Relaxed crystal structures

Ta3Nb5 (P4/mmm), relaxed in r2SCAN:
{"group": "P4/mmm", "cell": {"a": 3.303, "c": 13.227}, "sites": [["Ta", "1a", 0, 0, 0], ["Ta", "2h", 0.5, 0.5, 0.3753], ["Nb", "1b", 0, 0, 0.5], ["Nb", "2g", 0, 0, 0.2491], ["Nb", "2h", 0.5, 0.5, 0.1258]]}

Ta3Nb5 (P4/mmm), relaxed in PBEsol:
{"group": "P4/mmm", "cell": {"a": 3.277, "c": 13.103}, "sites": [["Ta", "1a", 0, 0, 0], ["Ta", "2h", 0.5, 0.5, 0.3752], ["Nb", "1b", 0, 0, 0.5], ["Nb", "2g", 0, 0, 0.2491], ["Nb", "2h", 0.5, 0.5, 0.1258]]}
